Relaxed surfaces of Sr2Pt5Cu5 (Cmmm)

Miller indices refer to the conventional cell with roughly a = 5.3 Å, b = 9.3 Å, c = 8.4 Å. A slab's termination, or an adsorbate's site, needn't be the most stable one. Unless it was free, the lattice is the bulk crystal's, which may come from another functional.

A (010) slab (10 Cu, 10 Pt and 4 Sr atoms), relaxed in RPBE with the first 12 atoms held:
24
Lattice="5.3827 0 0 0 8.5977 0 0 0 23.2544" pbc="T T F"
Pt 0 2.136 6.756
Pt 0 6.462 6.756
Cu 1.345 0 7.208
Cu 4.038 0 7.208
Cu 1.322 4.299 7.216
Cu 4.061 4.299 7.216
Pt 2.691 2.145 7.519
Pt 2.691 6.452 7.519
Cu 2.691 0 9.577
Sr 0 2.204 9.577
Pt 2.691 4.299 9.577
Sr 0 6.393 9.577
Pt 2.691 2.103 11.208
Pt 2.691 6.495 11.208
Cu 1.358 0 11.929
Cu 4.025 0 11.929
Cu 1.361 4.299 11.922
Cu 4.022 4.299 11.922
Pt 0 2.1 12.742
Pt 0 6.497 12.742
Cu 0 0 14.125
Pt 0 4.299 14.221
Sr 2.691 2.254 14.287
Sr 2.691 6.344 14.287

A (010) slab (10 Cu, 10 Pt and 4 Sr atoms), relaxed in RPBE with the first 12 atoms held:
24
Lattice="5.3827 0 0 0 8.5977 0 0 0 23.2544" pbc="T T F"
Sr 2.691 2.252 6.475
Pt 0 4.299 6.514
Sr 2.691 6.346 6.475
Cu 0 0 6.614
Pt 0 2.101 7.998
Pt 0 6.496 7.998
Cu 1.346 0 8.814
Cu 4.037 0 8.814
Cu 1.346 4.299 8.814
Cu 4.037 4.299 8.814
Pt 2.691 2.095 9.577
Pt 2.691 6.503 9.577
Sr 0 2.217 11.115
Sr 0 6.381 11.115
Pt 2.691 4.299 11.209
Cu 2.691 0 11.256
Pt 2.691 2.143 13.211
Pt 2.691 6.454 13.211
Cu 1.321 4.299 13.538
Cu 4.062 4.299 13.538
Cu 1.342 0 13.55
Cu 4.04 0 13.55
Pt 0 2.136 13.952
Pt 0 6.461 13.952

A (010) slab with O added as an adsorbate (20 Cu, 1 O, 20 Pt and 8 Sr atoms), relaxed in RPBE with the first 24 atoms held:
49
Lattice="5.3827 8.5977 0 -5.3827 8.5977 0 0 0 23.2544" pbc="T T F"
Pt 0 2.136 6.756
Pt 0 6.462 6.756
Pt 0 10.734 6.756
Pt 0 15.06 6.756
Cu -1.322 4.299 7.216
Cu 1.322 4.299 7.216
Cu -4.038 8.598 7.208
Cu -1.345 8.598 7.208
Cu 1.345 8.598 7.208
Cu 4.038 8.598 7.208
Cu -1.322 12.897 7.216
Cu 1.322 12.897 7.216
Pt -2.691 6.452 7.519
Pt 2.691 6.452 7.519
Pt -2.691 10.743 7.519
Pt 2.691 10.743 7.519
Sr 0 2.204 9.577
Pt -2.691 4.299 9.577
Pt 2.691 4.299 9.577
Sr 0 6.393 9.577
Cu -2.691 8.598 9.577
Cu 2.691 8.598 9.577
Sr 0 10.802 9.577
Sr 0 14.991 9.577
Pt -2.68 6.502 11.198
Pt 2.711 6.497 11.249
Pt -2.682 10.693 11.197
Pt 2.709 10.698 11.248
Cu 1.312 8.597 11.807
Cu -1.364 4.29 11.926
Cu 1.368 4.292 11.918
Cu -4.027 8.597 11.914
Cu 4.034 8.598 11.932
Cu -1.364 12.903 11.925
Cu 1.368 12.904 11.917
Cu -1.366 8.599 12.01
Pt -0.018 6.48 12.67
Pt -0.013 10.715 12.67
Pt -0.061 2.097 12.766
Pt -0.066 15.098 12.766
Cu -5.227 8.597 14.119
Cu 0.256 8.598 14.122
Pt 0.045 4.313 14.198
Pt 0.047 12.882 14.197
Sr -2.691 6.289 14.256
Sr -2.687 10.904 14.255
Sr 2.623 6.553 14.512
Sr 2.628 10.636 14.513
O 1.75 8.595 15.262

A (010) slab with O added as an adsorbate (20 Cu, 1 O, 20 Pt and 8 Sr atoms), relaxed in RPBE with the first 24 atoms held:
49
Lattice="5.3827 8.5977 0 -5.3827 8.5977 0 0 0 23.2544" pbc="T T F"
Pt 0 2.136 6.756
Pt 0 6.462 6.756
Pt 0 10.734 6.756
Pt 0 15.06 6.756
Cu -1.322 4.299 7.216
Cu 1.322 4.299 7.216
Cu -4.038 8.598 7.208
Cu -1.345 8.598 7.208
Cu 1.345 8.598 7.208
Cu 4.038 8.598 7.208
Cu -1.322 12.897 7.216
Cu 1.322 12.897 7.216
Pt -2.691 6.452 7.519
Pt 2.691 6.452 7.519
Pt -2.691 10.743 7.519
Pt 2.691 10.743 7.519
Sr 0 2.204 9.577
Pt -2.691 4.299 9.577
Pt 2.691 4.299 9.577
Sr 0 6.393 9.577
Cu -2.691 8.598 9.577
Cu 2.691 8.598 9.577
Sr 0 10.802 9.577
Sr 0 14.991 9.577
Pt 2.683 6.501 11.194
Pt -2.7 10.695 11.194
Pt -2.705 6.487 11.254
Pt 2.678 10.708 11.254
Cu -1.339 4.299 11.855
Cu -4.022 8.593 11.928
Cu -1.363 8.601 11.934
Cu 1.36 8.603 11.928
Cu 4.02 8.594 11.934
Cu -1.36 12.897 11.886
Cu 1.348 12.897 11.936
Cu 1.392 4.299 11.975
Pt 0.023 2.091 12.694
Pt 0.023 6.507 12.694
Pt 0.037 10.698 12.751
Pt 0.037 15.095 12.751
Cu -0.022 8.588 14.109
Cu 5.361 8.607 14.109
Pt -0.101 4.299 14.168
Pt -0.169 12.897 14.207
Sr 2.675 6.327 14.268
Sr -2.708 10.868 14.268
Sr -2.689 6.244 14.482
Sr 2.694 10.951 14.482
O -1.672 4.299 15.435

A (010) slab with CO added as an adsorbate (1 C, 20 Cu, 1 O, 20 Pt and 8 Sr atoms), relaxed in RPBE with the first 24 atoms held:
50
Lattice="5.3827 8.5977 0 -5.3827 8.5977 0 0 0 23.2544" pbc="T T F"
Pt 0 2.136 6.756
Pt 0 6.462 6.756
Pt 0 10.734 6.756
Pt 0 15.06 6.756
Cu -1.322 4.299 7.216
Cu 1.322 4.299 7.216
Cu -4.038 8.598 7.208
Cu -1.345 8.598 7.208
Cu 1.345 8.598 7.208
Cu 4.038 8.598 7.208
Cu -1.322 12.897 7.216
Cu 1.322 12.897 7.216
Pt -2.691 6.452 7.519
Pt 2.691 6.452 7.519
Pt -2.691 10.743 7.519
Pt 2.691 10.743 7.519
Sr 0 2.204 9.577
Pt -2.691 4.299 9.577
Pt 2.691 4.299 9.577
Sr 0 6.393 9.577
Cu -2.691 8.598 9.577
Cu 2.691 8.598 9.577
Sr 0 10.802 9.577
Sr 0 14.991 9.577
Pt -2.682 6.489 11.215
Pt 2.682 6.49 11.213
Pt -2.702 10.707 11.216
Pt 2.702 10.707 11.214
Cu -4.012 8.594 11.935
Cu -1.372 8.602 11.935
Cu 1.372 8.603 11.935
Cu 4.012 8.593 11.935
Cu -1.364 12.898 11.929
Cu 1.364 12.896 11.929
Cu -1.363 4.298 11.97
Cu 1.363 4.299 11.969
Pt 0.001 2.137 12.677
Pt -0.001 6.458 12.678
Pt 0.002 15.098 12.75
Pt -0.002 10.694 12.75
Cu 0 0.034 14.08
Cu 0 8.561 14.078
Pt 0 12.896 14.22
Sr -2.694 6.364 14.288
Sr 2.693 6.365 14.286
Sr -2.689 10.83 14.288
Sr 2.69 10.831 14.286
Pt 0 4.298 14.375
C -0.001 4.281 16.218
O -0.004 4.266 17.399

A (110) slab (10 Cu, 10 Pt and 4 Sr atoms), relaxed in RPBE with the first 10 atoms held:
24
Lattice="5.4398 0 0 0 8.5977 0 0 0 23.2084" pbc="T T F"
Cu 1.388 0 10.039
Cu 4.108 0 10.039
Cu 1.388 4.299 10.039
Pt 4.108 4.299 10.039
Pt 0.059 2.095 10.831
Pt 0.059 6.503 10.831
Cu 0.057 0 12.378
Sr 2.777 2.204 12.378
Cu 0.057 4.299 12.378
Sr 2.777 6.393 12.378
Cu 2.71 0 7.818
Sr 5.438 2.184 7.785
Sr 5.438 6.414 7.785
Cu 2.67 4.299 7.856
Pt 2.719 2.101 9.165
Pt 2.719 6.497 9.165
Pt 0.047 2.089 14.497
Pt 0.047 6.508 14.497
Pt 1.454 4.299 14.601
Cu 4.096 0 14.658
Cu 4.159 4.299 14.746
Cu 1.442 0 14.791
Pt 2.805 2.116 15.208
Pt 2.805 6.482 15.208

A (110) slab (10 Cu, 10 Pt and 4 Sr atoms), relaxed in RPBE with the first 12 atoms held:
24
Lattice="5.4398 0 0 0 8.5977 0 0 0 23.2084" pbc="T T F"
Sr 5.438 2.184 6.535
Sr 5.438 6.414 6.535
Cu 2.71 0 6.568
Cu 2.67 4.299 6.606
Pt 2.719 2.101 7.915
Pt 2.719 6.497 7.915
Cu 1.388 0 8.789
Cu 4.108 0 8.789
Cu 1.388 4.299 8.789
Pt 4.108 4.299 8.789
Pt 0.059 2.095 9.581
Pt 0.059 6.503 9.581
Sr 2.776 2.202 11.068
Cu 0.058 4.299 11.135
Sr 2.776 6.395 11.068
Cu 0.072 0 11.252
Pt 0.052 2.083 13.223
Pt 0.052 6.515 13.223
Pt 1.457 4.299 13.326
Cu 4.091 0 13.437
Cu 4.171 4.299 13.476
Cu 1.453 0 13.567
Pt 2.81 2.127 13.914
Pt 2.81 6.471 13.914

A (110) slab (10 Cu, 10 Pt and 4 Sr atoms), relaxed in RPBE with the first 12 atoms held:
24
Lattice="5.4398 0 0 0 8.5977 0 0 0 23.2084" pbc="T T F"
Pt 2.805 2.116 6.75
Pt 2.805 6.482 6.75
Cu 1.442 0 7.168
Cu 4.159 4.299 7.212
Cu 4.096 0 7.3
Pt 1.454 4.299 7.357
Pt 0.047 2.089 7.461
Pt 0.047 6.508 7.461
Cu 0.057 0 9.581
Sr 2.777 2.204 9.581
Cu 0.057 4.299 9.581
Sr 2.777 6.393 9.581
Pt 0.05 2.079 11.164
Pt 0.05 6.519 11.164
Cu 1.398 0 11.912
Cu 4.121 0 11.928
Cu 1.386 4.299 11.892
Pt 4.148 4.299 11.918
Pt 2.737 2.104 12.785
Pt 2.737 6.493 12.785
Cu 2.713 0 14.134
Cu 2.68 4.299 14.086
Sr 0.014 2.184 14.189
Sr 0.014 6.413 14.189

A (110) slab with O added as an adsorbate (20 Cu, 1 O, 20 Pt and 8 Sr atoms), relaxed in RPBE with the first 24 atoms held:
49
Lattice="5.4398 8.5977 0 -5.4398 8.5977 0 0 0 23.2084" pbc="T T F"
Pt -2.635 6.482 6.75
Pt 2.805 6.482 6.75
Pt -2.635 10.714 6.75
Pt 2.805 10.714 6.75
Cu -1.281 4.299 7.212
Cu -3.998 8.598 7.168
Cu 1.442 8.598 7.168
Cu -1.281 12.897 7.212
Cu -1.343 8.598 7.3
Cu 4.096 8.598 7.3
Pt 1.454 4.299 7.357
Pt 1.454 12.897 7.357
Pt 0.047 2.089 7.461
Pt 0.047 6.508 7.461
Pt 0.047 10.687 7.461
Pt 0.047 15.106 7.461
Cu 0.057 4.299 9.581
Sr -2.663 6.393 9.581
Sr 2.777 6.393 9.581
Cu -5.383 8.598 9.581
Cu 0.057 8.598 9.581
Sr -2.663 10.802 9.581
Sr 2.777 10.802 9.581
Cu 0.057 12.897 9.581
Pt 0.031 10.694 11.147
Pt 0.032 15.099 11.147
Pt 0.055 2.077 11.237
Pt 0.054 6.521 11.236
Cu 1.413 4.299 11.814
Pt -1.309 4.299 11.881
Cu -4.036 8.561 11.913
Cu -1.293 8.595 11.928
Cu 1.404 8.635 11.913
Cu 4.147 8.601 11.928
Cu 1.39 12.897 11.874
Pt -1.29 12.897 12.004
Pt 2.754 6.525 12.693
Pt -2.686 10.671 12.693
Pt -2.612 6.496 12.799
Pt 2.828 10.7 12.8
Cu 2.561 4.299 14.081
Cu -2.709 8.609 14.119
Cu 2.731 8.587 14.119
Cu 2.611 12.897 14.06
Sr 0.035 10.775 14.152
Sr 0.035 15.019 14.152
Sr 0.107 2.339 14.417
Sr 0.107 6.262 14.416
O 1.06 4.301 15.225

A (110) slab with O added as an adsorbate (20 Cu, 1 O, 20 Pt and 8 Sr atoms), relaxed in RPBE with the first 24 atoms held:
49
Lattice="5.4398 8.5977 0 -5.4398 8.5977 0 0 0 23.2084" pbc="T T F"
Pt -2.635 6.482 6.75
Pt 2.805 6.482 6.75
Pt -2.635 10.714 6.75
Pt 2.805 10.714 6.75
Cu -1.281 4.299 7.212
Cu -3.998 8.598 7.168
Cu 1.442 8.598 7.168
Cu -1.281 12.897 7.212
Cu -1.343 8.598 7.3
Cu 4.096 8.598 7.3
Pt 1.454 4.299 7.357
Pt 1.454 12.897 7.357
Pt 0.047 2.089 7.461
Pt 0.047 6.508 7.461
Pt 0.047 10.687 7.461
Pt 0.047 15.106 7.461
Cu 0.057 4.299 9.581
Sr -2.663 6.393 9.581
Sr 2.777 6.393 9.581
Cu -5.383 8.598 9.581
Cu 0.057 8.598 9.581
Sr -2.663 10.802 9.581
Sr 2.777 10.802 9.581
Cu 0.057 12.897 9.581
Pt 0.054 10.681 11.149
Pt 0.054 15.112 11.149
Pt 0.053 2.074 11.236
Pt 0.053 6.524 11.236
Pt -1.354 4.299 11.77
Cu 1.375 4.299 11.901
Cu -4.04 8.594 11.912
Cu -1.311 8.618 11.94
Cu 1.4 8.602 11.912
Cu 4.129 8.579 11.94
Pt -1.29 12.897 11.9
Cu 1.399 12.897 11.999
Pt -2.681 6.501 12.71
Pt 2.758 10.695 12.711
Pt 2.677 6.485 12.798
Pt -2.763 10.711 12.799
Cu -2.709 8.586 14.116
Cu 2.731 8.61 14.116
Sr 0.027 10.765 14.142
Cu -2.646 12.897 14.09
Sr 0.027 15.03 14.142
Cu -2.468 4.3 14.153
Sr -0.05 2.336 14.442
Sr -0.05 6.265 14.441
O -0.953 4.301 15.308

A (110) slab with CO added as an adsorbate (1 C, 20 Cu, 1 O, 20 Pt and 8 Sr atoms), relaxed in RPBE with the first 24 atoms held:
50
Lattice="5.4398 8.5977 0 -5.4398 8.5977 0 0 0 23.2084" pbc="T T F"
Sr -0.002 2.184 6.535
Sr -0.002 6.414 6.535
Sr -0.002 10.781 6.535
Sr -0.002 15.012 6.535
Cu 2.67 4.299 6.606
Cu -2.73 8.598 6.568
Cu 2.71 8.598 6.568
Cu 2.67 12.897 6.606
Pt -2.721 6.497 7.915
Pt 2.719 6.497 7.915
Pt -2.721 10.699 7.915
Pt 2.719 10.699 7.915
Pt -1.332 4.299 8.789
Cu 1.388 4.299 8.789
Cu -4.051 8.598 8.789
Cu -1.332 8.598 8.789
Cu 1.388 8.598 8.789
Cu 4.108 8.598 8.789
Pt -1.332 12.897 8.789
Cu 1.388 12.897 8.789
Pt 0.059 2.095 9.581
Pt 0.059 6.503 9.581
Pt 0.059 10.693 9.581
Pt 0.059 15.101 9.581
Sr -2.627 10.818 11.048
Cu 0.041 4.332 11.123
Sr -2.666 6.421 11.067
Sr 2.776 6.422 11.06
Cu 0.059 12.889 11.112
Cu -5.39 8.573 11.218
Cu 0.082 8.602 11.236
Sr 2.758 10.826 11.169
Pt 0.18 2.158 12.724
Pt 0.012 6.538 13.226
Pt 0.046 10.799 13.183
Pt 0.002 15.319 13.241
Pt 1.495 4.381 13.305
Pt 1.404 13.042 13.304
Cu -1.324 8.677 13.443
Cu -1.307 4.264 13.454
Cu -3.929 8.729 13.523
Cu 4.061 8.863 13.543
Cu -1.267 13.047 13.464
Cu 1.36 8.675 13.558
Pt -2.631 6.555 13.908
Pt 2.786 6.624 13.883
Pt -2.557 10.84 13.921
Pt 2.488 10.842 14.367
C 3.687 10.652 15.791
O -1.087 1.963 16.735

A (110) slab with CO added as an adsorbate (1 C, 20 Cu, 1 O, 20 Pt and 8 Sr atoms), relaxed in RPBE with the first 24 atoms held:
50
Lattice="5.4398 8.5977 0 -5.4398 8.5977 0 0 0 23.2084" pbc="T T F"
Sr -0.002 2.184 6.535
Sr -0.002 6.414 6.535
Sr -0.002 10.781 6.535
Sr -0.002 15.012 6.535
Cu 2.67 4.299 6.606
Cu -2.73 8.598 6.568
Cu 2.71 8.598 6.568
Cu 2.67 12.897 6.606
Pt -2.721 6.497 7.915
Pt 2.719 6.497 7.915
Pt -2.721 10.699 7.915
Pt 2.719 10.699 7.915
Pt -1.332 4.299 8.789
Cu 1.388 4.299 8.789
Cu -4.051 8.598 8.789
Cu -1.332 8.598 8.789
Cu 1.388 8.598 8.789
Cu 4.108 8.598 8.789
Pt -1.332 12.897 8.789
Cu 1.388 12.897 8.789
Pt 0.059 2.095 9.581
Pt 0.059 6.503 9.581
Pt 0.059 10.693 9.581
Pt 0.059 15.101 9.581
Sr -2.666 10.786 11.037
Sr 2.776 10.781 11.047
Cu 0.067 4.267 11.13
Sr -2.638 6.371 11.131
Sr 2.762 6.38 11.087
Cu 0.055 12.909 11.123
Cu -5.358 8.584 11.232
Cu 0.066 8.632 11.22
Pt 0.032 2.05 13.181
Pt 0.026 10.587 13.173
Pt 0.055 15.049 13.178
Pt 1.467 4.251 13.324
Pt 1.427 12.813 13.319
Cu 4.098 8.538 13.424
Cu -1.325 4.222 13.457
Cu -1.374 8.515 13.453
Cu 1.456 8.519 13.531
Cu -1.276 12.833 13.457
Cu -4.04 8.557 13.55
Pt 0.028 6.414 13.678
Pt 2.789 10.647 13.882
Pt -2.647 10.653 13.862
Pt 2.83 6.421 13.964
Pt -2.767 6.415 14.129
C -1.144 6.516 15.313
O -0.935 6.547 16.476

A (110) slab (20 Cu, 20 Pt and 8 Sr atoms), relaxed in RPBE with the first 24 atoms held:
48
Lattice="5.4398 8.5977 0 -5.4398 8.5977 0 0 0 23.2084" pbc="T T F"
Sr -0.002 2.184 6.535
Sr -0.002 6.414 6.535
Sr -0.002 10.781 6.535
Sr -0.002 15.012 6.535
Cu 2.67 4.299 6.606
Cu -2.73 8.598 6.568
Cu 2.71 8.598 6.568
Cu 2.67 12.897 6.606
Pt -2.721 6.497 7.915
Pt 2.719 6.497 7.915
Pt -2.721 10.699 7.915
Pt 2.719 10.699 7.915
Pt -1.332 4.299 8.789
Cu 1.388 4.299 8.789
Cu -4.051 8.598 8.789
Cu -1.332 8.598 8.789
Cu 1.388 8.598 8.789
Cu 4.108 8.598 8.789
Pt -1.332 12.897 8.789
Cu 1.388 12.897 8.789
Pt 0.059 2.095 9.581
Pt 0.059 6.503 9.581
Pt 0.059 10.693 9.581
Pt 0.059 15.101 9.581
Cu 0.057 4.297 11.135
Sr -2.666 6.4 11.068
Sr 2.773 6.401 11.068
Sr -2.664 10.801 11.065
Sr 2.774 10.799 11.063
Cu 0.064 12.895 11.133
Cu -5.364 8.594 11.258
Cu 0.077 8.596 11.259
Pt 0.049 2.089 13.228
Pt 0.05 6.525 13.24
Pt 0.05 10.685 13.228
Pt 0.051 15.122 13.242
Pt 1.445 4.309 13.331
Pt 1.449 12.905 13.326
Cu -1.274 4.307 13.474
Cu -1.345 8.607 13.462
Cu 4.095 8.605 13.46
Cu -1.273 12.904 13.476
Cu -3.989 8.606 13.585
Cu 1.453 8.606 13.584
Pt -2.632 6.479 13.905
Pt 2.808 6.479 13.905
Pt -2.635 10.733 13.901
Pt 2.81 10.733 13.896
